Relaxed structures: InP0.5625Sb0.4375/In0.125Al0.875As0.1875Sb0.8125 on In0.125Al0.875Sb(001)

Each layer is strained to the substrate's lattice, and an alloy is one quasirandom cell.

Bulk In0.125Al0.875As0.1875Sb0.8125, strained in its (001) plane (14 Al, 3 As, 2 In and 13 Sb atoms), relaxed in r2SCAN+rVV10:
32
Lattice="8.7823 0 0 0 8.7823 0 0 0 12.0369" pbc="T T T"
Al 8.769 4.27 0.645
In 8.767 0.105 0.652
Al 4.415 0.022 0.784
Al 4.411 4.368 0.788
Sb 2.145 4.28 2.209
Sb 2.231 0.101 2.289
Sb 6.648 4.371 2.287
Sb 6.563 0.008 2.367
In 2.092 6.564 3.832
Al 2.083 2.21 3.875
Al 6.694 2.207 3.866
Al 6.708 6.566 3.851
Sb 4.39 2.206 5.27
As 8.776 2.196 5.283
Sb 4.477 6.58 5.351
As 8.692 6.586 5.352
Al 8.762 0.01 6.632
Al 8.761 4.383 6.628
Al 4.399 0.036 6.816
Al 4.398 4.359 6.81
Sb 2.137 0.023 8.244
Sb 2.147 4.379 8.22
Sb 6.625 4.365 8.244
Sb 6.637 0.034 8.269
Al 2.191 6.579 9.73
Al 6.589 6.578 9.734
Al 2.087 2.217 9.805
Al 6.699 2.216 9.814
As 8.776 2.288 11.18
Sb 0 6.499 11.217
Sb 4.403 2.198 11.253
Sb 4.39 6.586 11.291

A superlattice of the two layers (20 Al, 5 As, 28 In, 15 P and 28 Sb atoms), relaxed in r2SCAN:
96
Lattice="8.7823 0 0 0 8.7823 0 0 0 36.3454" pbc="T T T"
In 0.078 0.044 0.639
In 4.245 0.002 0.826
In 8.755 4.341 0.78
In 4.42 4.382 1.009
P 2.107 0.02 2.232
P 2.13 4.371 2.245
Sb 6.615 0.021 2.315
P 6.653 4.345 2.357
In 2.066 6.583 3.603
In 2.146 2.203 3.692
In 6.753 6.453 3.828
In 6.606 2.302 3.934
P 0.071 2.213 5.242
P 4.297 2.223 5.192
P 0.098 6.565 5.252
Sb 4.333 6.574 5.258
In 0.125 0.007 6.631
In 0.144 4.381 6.663
In 4.238 0.179 6.76
In 4.219 4.227 6.793
P 2.137 0.054 8.253
Sb 6.619 0.068 8.261
P 2.136 4.338 8.269
Sb 6.615 4.332 8.278
In 2.172 6.576 9.589
In 2.064 2.21 9.759
In 6.572 6.601 9.891
In 6.776 2.189 10.066
Sb 4.331 2.195 11.442
Sb 4.277 6.571 11.447
P 0.123 2.223 11.475
Sb 0.084 6.576 11.457
In 0.177 0.152 12.985
In 0.059 4.255 13.075
In 4.189 8.781 13.139
In 4.358 4.375 13.179
Sb 6.621 0.018 14.539
P 6.618 4.333 14.49
P 2.182 4.347 14.585
P 2.131 0.045 14.661
In 6.716 6.41 16
In 2.087 6.551 15.963
In 2.201 2.236 16.095
In 6.578 2.333 16.111
P 8.778 2.326 17.478
P 0.018 6.446 17.49
P 4.403 2.238 17.581
Sb 4.392 6.569 17.592
In 8.755 0.007 18.747
Al 0.012 4.374 18.759
Al 4.427 0.194 18.896
Al 4.395 4.221 18.966
Sb 2.23 0.115 20.39
Sb 2.133 4.279 20.372
Sb 6.664 4.373 20.414
Sb 6.564 0.021 20.49
Al 2.05 2.203 22.016
Al 6.736 2.216 22
In 2.131 6.582 21.959
Al 6.687 6.569 21.98
Sb 4.395 2.202 23.384
As 8.779 2.194 23.458
Sb 4.484 6.587 23.515
As 8.701 6.593 23.464
Al 8.767 4.399 24.781
Al 8.764 8.78 24.787
Al 4.404 0.05 24.965
Al 4.401 4.348 24.951
Sb 2.143 0.023 26.402
Sb 6.639 0.033 26.422
Sb 2.154 4.379 26.38
Sb 6.627 4.366 26.402
Al 2.196 6.581 27.898
Al 6.591 6.583 27.896
Al 2.086 2.214 27.973
Al 6.704 2.209 27.976
Sb 4.41 2.188 29.425
As 8.775 2.275 29.356
Sb 0 6.507 29.39
Sb 4.397 6.593 29.461
Al 8.757 4.265 30.847
In 8.777 0.102 30.9
Al 4.416 0.018 31.014
Al 4.428 4.37 30.982
Sb 2.152 4.272 32.377
Sb 6.646 4.369 32.513
Sb 6.559 0.004 32.616
Sb 2.246 0.094 32.552
Al 6.68 2.213 34.115
Al 2.111 2.252 34.094
In 2.085 6.51 34.05
Al 6.714 6.555 34.105
As 0.015 2.232 35.455
Sb 4.381 2.255 35.537
Sb 4.464 6.523 35.566
As 8.705 6.548 35.584
